Relaxed surfaces of RhSi (Pnma)

Miller indices refer to the conventional cell with roughly a = 5.5 Å, b = 3.1 Å, c = 6.4 Å. A slab's termination, or an adsorbate's site, needn't be the most stable one. Unless it was free, the lattice is the bulk crystal's, which may come from another functional.

A (011) slab with OH added as an adsorbate (HORh12Si12), relaxed in RPBE with the first 14 atoms held:
26
Lattice="5.6095 0 0 0 7.1693 0 0 0 21.6854" pbc="T T F"
Si 3.837 0.819 6.21
Si 4.577 4.404 6.21
Rh 0.023 2.32 6.707
Rh 2.782 5.905 6.707
Rh 2.891 2.882 6.955
Rh 5.523 6.467 6.955
Si 1.702 0.79 7.553
Si 1.102 4.374 7.553
Si 4.569 2.914 8.759
Si 3.845 6.499 8.759
Rh 0.009 0.848 9.522
Rh 2.796 4.432 9.522
Rh 2.813 1.377 9.663
Rh 5.601 4.961 9.663
Si 1.046 2.886 10.433
Si 1.761 6.485 10.415
Si 3.907 5.035 11.641
Si 4.566 1.464 11.681
Rh 2.712 2.944 12.204
Rh 0.098 6.527 12.174
Rh 5.593 3.508 12.442
Rh 2.834 7.112 12.429
Si 1.774 5.022 12.987
Si 1.047 1.414 13.264
O 0.878 1.295 14.93
H 0.803 2.143 15.396

A (011) slab with CO2H added as an adsorbate (CHO2Rh12Si12), relaxed in RPBE with the first 14 atoms held:
28
Lattice="5.6095 0 0 0 7.1693 0 0 0 21.6854" pbc="T T F"
Si 3.837 0.819 6.21
Si 4.577 4.404 6.21
Rh 0.023 2.32 6.707
Rh 2.782 5.905 6.707
Rh 2.891 2.882 6.955
Rh 5.523 6.467 6.955
Si 1.702 0.79 7.553
Si 1.102 4.374 7.553
Si 4.569 2.914 8.759
Si 3.845 6.499 8.759
Rh 0.009 0.848 9.522
Rh 2.796 4.432 9.522
Rh 2.813 1.377 9.663
Rh 5.601 4.961 9.663
Si 1.038 2.901 10.383
Si 1.735 6.47 10.408
Si 4.519 1.435 11.609
Si 3.867 5.062 11.607
Rh 0.06 6.53 12.252
Rh 2.805 2.979 12.384
Rh 0.014 3.523 12.417
Rh 2.798 7.115 12.416
Si 0.994 1.417 12.977
Si 1.736 5.073 13.125
C 3.004 3.449 14.328
O 2.4 4.52 14.756
H 4.055 2.004 14.882
O 3.617 2.774 15.298

A (011) slab with CO2H added as an adsorbate (CHO2Rh12Si12), relaxed in RPBE with the first 14 atoms held:
28
Lattice="5.6095 0 0 0 7.1693 0 0 0 21.6854" pbc="T T F"
Si 3.837 0.819 6.21
Si 4.577 4.404 6.21
Rh 0.023 2.32 6.707
Rh 2.782 5.905 6.707
Rh 2.891 2.882 6.955
Rh 5.523 6.467 6.955
Si 1.702 0.79 7.553
Si 1.102 4.374 7.553
Si 4.569 2.914 8.759
Si 3.845 6.499 8.759
Rh 0.009 0.848 9.522
Rh 2.796 4.432 9.522
Rh 2.813 1.377 9.663
Rh 5.601 4.961 9.663
Si 1.051 2.886 10.43
Si 1.764 6.485 10.423
Si 3.902 5.048 11.638
Si 4.577 1.465 11.69
Rh 2.716 2.95 12.202
Rh 0.102 6.522 12.175
Rh 5.594 3.528 12.424
Rh 2.841 7.124 12.436
Si 1.779 5.028 13.002
Si 1.035 1.431 13.245
C 0.617 1.406 15.177
O 5.063 1.36 15.544
H 2.496 1.468 15.664
O 1.618 1.439 16.097
